Relaxed structures: Pnma SrZnO2(001) on R-3m RbTmS2(0001)

4 cells of SrZnO2(001) on 6 of RbTmS2(0001), with [1-10] along [1-100]; the film is strained by +3.5% and +3.1% in the plane and −2.1% along its normal. The learned potential PET-MAD placed the film on the substrate, for up to three pairs of terminations. DFT then relaxed up to 6 Å on each side of the interface, with the rest of the substrate held and the rest of the film rigid, and the same atoms of each slab alone.

The interface (64 O, 18 Rb, 36 S, 32 Sr, 18 Tm and 32 Zn atoms), relaxed in r2SCAN+rVV10:
200
Lattice="-5.9726 -3.4483 0 5.9726 -10.3448 0 0 0 60.48" pbc="T T F"
Rb 1.97 -10.357 7.331
Rb -0.021 -6.909 7.331
Rb -2.012 -3.461 7.331
S -0.002 -11.493 9.418
S 3.976 -11.495 9.399
S -1.993 -8.045 9.418
S 1.986 -8.047 9.399
S -3.984 -4.596 9.418
S -0.005 -4.599 9.399
Tm 1.97 -12.654 10.917
Tm -0.021 -9.206 10.917
Tm 3.991 -9.191 10.886
Tm -2.012 -5.757 10.917
Tm 2 -5.742 10.886
Tm 0.009 -2.294 10.886
S 5.959 -10.35 12.411
S 2 -10.337 12.411
S 0.009 -6.889 12.411
S 3.968 -6.902 12.411
S 1.977 -3.454 12.411
S -1.982 -3.44 12.411
Rb 0 -11.494 14.733
Rb -1.991 -8.046 14.733
Rb 1.991 -8.046 14.733
Rb -3.982 -4.598 14.733
Rb 0 -4.598 14.733
Rb -1.991 -1.149 14.733
S 0 -9.195 17.083
S 3.982 -9.195 17.083
S -1.991 -5.747 17.083
S 1.991 -5.747 17.083
S -3.982 -2.299 17.083
S 0 -2.299 17.083
Tm 1.991 -10.345 18.536
Tm 0 -6.896 18.536
Tm 3.982 -6.897 18.536
Tm -1.991 -3.448 18.536
Tm 1.991 -3.448 18.536
Tm 0 0 18.536
S 0 -11.494 19.989
S -1.991 -8.046 19.989
S 1.991 -8.046 19.989
S -3.982 -4.598 19.989
S 0 -4.598 19.989
S -1.991 -1.149 19.989
Rb 0 -9.195 22.339
Rb 3.982 -9.195 22.339
Rb -1.991 -5.747 22.339
Rb 1.991 -5.747 22.339
Rb -3.982 -2.299 22.339
Rb 0 -2.299 22.339
S 1.997 -10.345 24.679
S -3.969 -6.889 24.727
S -0.011 -6.89 24.72
S 3.964 -6.88 24.686
S -5.96 -3.462 24.684
S -1.989 -3.449 24.717
Tm -0.007 -11.506 26.079
Tm 3.984 -11.483 26.171
Tm -2.011 -8.052 26.191
Tm 1.996 -8.041 26.175
Tm -3.975 -4.583 26.195
Tm 0.024 -4.59 26.176
S 1.975 -12.614 27.646
S 0.001 -9.239 27.559
S 3.97 -9.2 27.564
S -1.986 -5.722 27.646
S 0.029 -2.271 27.576
S 1.996 -5.756 27.662
Rb -0.084 -7.044 29.702
Rb -1.772 -3.268 29.731
Rb -0.254 -11.491 29.776
O -0.465 -9.286 32.371
O -0.496 -5.861 32.389
O -0.607 -2.413 32.439
O -0.502 -12.713 32.455
Zn -0.985 -7.583 33.046
Zn -1.01 -0.655 33
Zn -0.975 -10.977 33.074
Zn -1.007 -4.162 33.054
Sr 1.807 -9.284 33.316
Sr -4.242 -5.851 33.257
Sr 1.796 -5.84 33.31
Sr 1.791 -12.741 33.358
O 3.401 -11.002 34.277
O -2.575 -7.563 34.25
O 3.407 -7.547 34.275
O -2.587 -4.157 34.269
O 0.518 -7.566 34.646
O -5.458 -4.137 34.638
O 0.515 -4.124 34.633
O 0.516 -10.994 34.659
Sr -1.075 -9.285 35.73
Sr 4.902 -9.295 35.703
Sr -1.083 -5.846 35.712
Sr -1.084 -2.395 35.691
Zn 2.049 -11.003 35.843
Zn 2.047 -7.558 35.837
Zn -3.932 -4.148 35.832
Zn 2.047 -4.111 35.823
O -3.526 -2.401 36.74
O 2.458 -9.282 36.761
O -3.515 -5.854 36.77
O 2.455 -5.835 36.755
O -0.72 -11.012 37.692
O -0.72 -7.564 37.692
O -0.72 -4.116 37.692
O -0.72 -0.668 37.692
Zn -0.389 -12.735 38.665
Sr 2.695 -11.015 38.698
Zn -0.389 -9.287 38.665
Sr -3.277 -7.567 38.698
Sr 2.695 -7.567 38.698
Zn -0.389 -5.839 38.665
Sr -3.277 -4.119 38.698
Zn -0.39 -2.391 38.665
O 1.128 -12.75 39.906
O 1.128 -9.302 39.906
O 1.128 -5.853 39.906
O 1.128 -2.405 39.906
O -1.859 -9.3 40.079
O 4.114 -9.3 40.079
O -1.858 -5.852 40.079
O -1.858 -2.403 40.079
Sr -0.29 -11.014 41.286
Zn 2.597 -9.288 41.319
Sr -0.29 -7.566 41.286
Zn -3.376 -5.84 41.319
Zn 2.597 -5.84 41.319
Sr -0.29 -4.118 41.286
Zn -3.376 -2.392 41.319
Sr -0.29 -0.669 41.286
O 2.265 -11.014 42.292
O 2.265 -7.566 42.292
O -3.707 -4.117 42.292
O 2.265 -4.117 42.292
O -0.593 -12.76 43.234
O -0.593 -9.312 43.234
O -0.593 -5.864 43.234
O -0.593 -2.415 43.234
Zn -0.92 -11.039 44.207
Sr 1.968 -9.308 44.241
Zn -0.92 -7.591 44.207
Sr -4.004 -5.86 44.241
Sr 1.968 -5.86 44.241
Zn -0.92 -4.143 44.207
Sr -4.004 -2.412 44.241
Zn -0.92 -0.695 44.207
O 3.535 -11.027 45.446
O -2.438 -7.578 45.446
O 3.535 -7.578 45.446
O -2.438 -4.13 45.446
O 0.548 -11.029 45.624
O 0.548 -7.581 45.624
O -5.424 -4.133 45.624
O 0.548 -4.133 45.624
Sr -1.019 -9.31 46.828
Sr 4.954 -9.31 46.828
Sr -1.019 -5.862 46.828
Sr -1.019 -2.414 46.828
Zn 2.067 -11.038 46.861
Zn 2.067 -7.59 46.861
Zn -3.906 -4.141 46.861
Zn 2.067 -4.141 46.861
O 2.394 -9.311 47.835
O -3.579 -5.862 47.835
O 2.394 -5.862 47.835
O -3.579 -2.414 47.835
O -0.762 -11.029 48.76
O -0.762 -7.581 48.76
O -0.762 -4.133 48.76
O -0.762 -0.684 48.76
Zn -0.362 -12.754 49.686
Zn -0.362 -9.305 49.686
Zn -0.362 -5.857 49.686
Zn -0.362 -2.409 49.686
Sr 2.769 -11.027 49.842
Sr -3.204 -7.579 49.842
Sr 2.769 -7.579 49.842
Sr -3.204 -4.13 49.842
O 1.172 -12.752 50.864
O 1.172 -9.304 50.864
O 1.172 -5.855 50.864
O 1.172 -2.407 50.864
O -1.702 -9.306 51.249
O 4.27 -9.306 51.249
O -1.702 -5.858 51.249
O -1.702 -2.41 51.249
Sr -0.062 -11.03 52.184
Sr -0.062 -7.582 52.184
Sr -0.062 -4.134 52.184
Sr -0.062 -0.686 52.184
Zn 2.716 -9.303 52.503
Zn -3.257 -5.854 52.503
Zn 2.716 -5.854 52.503
Zn -3.257 -2.406 52.503
O 2.234 -11.027 53.076
O 2.234 -7.579 53.076
O -3.739 -4.131 53.076
O 2.234 -4.131 53.076

The strained slab of Pnma SrZnO2(001) alone (64 O, 32 Sr and 32 Zn atoms), relaxed in r2SCAN+rVV10:
128
Lattice="-5.9726 -3.4483 0 5.9726 -10.3448 0 0 0 34.56" pbc="T T F"
O -0.496 -12.737 6.963
O -0.499 -9.288 6.964
O -0.495 -5.84 6.963
O -0.498 -2.392 6.964
Zn -0.994 -11.013 7.537
Zn -0.993 -7.563 7.538
Zn -0.993 -4.117 7.538
Zn -0.994 -0.667 7.537
Sr 1.779 -12.737 7.864
Sr 1.776 -9.289 7.863
Sr -4.196 -5.84 7.863
Sr 1.78 -5.84 7.864
O 3.409 -11.012 8.783
O -2.564 -7.564 8.783
O 3.408 -7.565 8.783
O -2.564 -4.117 8.783
O 0.535 -11.013 9.183
O 0.535 -7.565 9.183
O -5.437 -4.116 9.183
O 0.535 -4.116 9.183
Sr -1.06 -9.288 10.216
Sr 4.913 -9.288 10.216
Sr -1.06 -5.84 10.216
Sr -1.06 -2.391 10.216
Zn 2.066 -11.012 10.365
Zn 2.066 -7.565 10.365
Zn -3.906 -4.117 10.365
Zn 2.066 -4.116 10.365
O 2.487 -9.289 11.28
O -3.485 -5.84 11.28
O 2.487 -5.841 11.279
O -3.486 -2.392 11.279
O -0.678 -11.011 12.211
O -0.678 -7.563 12.211
O -0.678 -4.115 12.211
O -0.678 -0.666 12.211
Zn -0.348 -12.734 13.184
Sr 2.736 -11.014 13.217
Zn -0.348 -9.286 13.184
Sr -3.236 -7.566 13.217
Sr 2.736 -7.566 13.217
Zn -0.348 -5.838 13.184
Sr -3.236 -4.118 13.217
Zn -0.348 -2.389 13.184
O 1.169 -12.749 14.425
O 1.169 -9.3 14.425
O 1.169 -5.852 14.425
O 1.169 -2.404 14.425
O -1.817 -9.299 14.598
O 4.155 -9.299 14.598
O -1.817 -5.851 14.598
O -1.817 -2.402 14.598
Sr -0.249 -11.013 15.805
Zn 2.638 -9.287 15.838
Sr -0.249 -7.565 15.805
Zn -3.334 -5.839 15.838
Zn 2.638 -5.839 15.838
Sr -0.249 -4.117 15.805
Zn -3.334 -2.391 15.838
Sr -0.249 -0.668 15.805
O 2.306 -11.013 16.811
O 2.306 -7.564 16.811
O -3.666 -4.116 16.811
O 2.306 -4.116 16.811
O -0.552 -12.759 17.753
O -0.552 -9.311 17.753
O -0.552 -5.862 17.753
O -0.552 -2.414 17.753
Zn -0.878 -11.038 18.726
Zn -0.878 -7.59 18.726
Zn -0.878 -4.142 18.726
Zn -0.878 -0.694 18.726
Sr 2.009 -9.307 18.76
Sr -3.963 -5.859 18.76
Sr 2.009 -5.859 18.76
Sr -3.963 -2.411 18.76
O 3.576 -11.025 19.965
O -2.396 -7.577 19.965
O 3.576 -7.577 19.965
O -2.396 -4.129 19.965
O 0.59 -11.028 20.143
O 0.59 -7.58 20.143
O -5.383 -4.131 20.143
O 0.59 -4.131 20.143
Sr -0.977 -9.309 21.348
Sr 4.995 -9.309 21.348
Sr -0.977 -5.861 21.348
Sr -0.977 -2.413 21.348
Zn 2.108 -11.037 21.38
Zn 2.108 -7.589 21.38
Zn -3.865 -4.14 21.38
Zn 2.108 -4.14 21.38
O 2.435 -9.309 22.354
O -3.538 -5.861 22.354
O 2.435 -5.861 22.354
O -3.538 -2.413 22.354
O -0.721 -11.028 23.279
O -0.721 -7.58 23.279
O -0.721 -4.132 23.279
O -0.721 -0.683 23.279
Zn -0.321 -12.752 24.205
Zn -0.321 -9.304 24.205
Zn -0.321 -5.856 24.205
Zn -0.321 -2.408 24.205
Sr 2.81 -11.026 24.361
Sr -3.162 -7.577 24.361
Sr 2.81 -7.577 24.361
Sr -3.162 -4.129 24.361
O 1.213 -12.751 25.383
O 1.213 -9.302 25.383
O 1.213 -5.854 25.383
O 1.213 -2.406 25.383
O -1.661 -9.305 25.768
O 4.312 -9.305 25.768
O -1.661 -5.857 25.768
O -1.661 -2.409 25.768
Sr -0.021 -11.029 26.703
Sr -0.021 -7.581 26.703
Sr -0.021 -4.133 26.703
Sr -0.021 -0.684 26.703
Zn 2.757 -9.302 27.022
Zn -3.216 -5.853 27.022
Zn 2.757 -5.853 27.022
Zn -3.216 -2.405 27.022
O 2.275 -11.026 27.595
O 2.275 -7.578 27.595
O -3.697 -4.13 27.595
O 2.275 -4.13 27.595
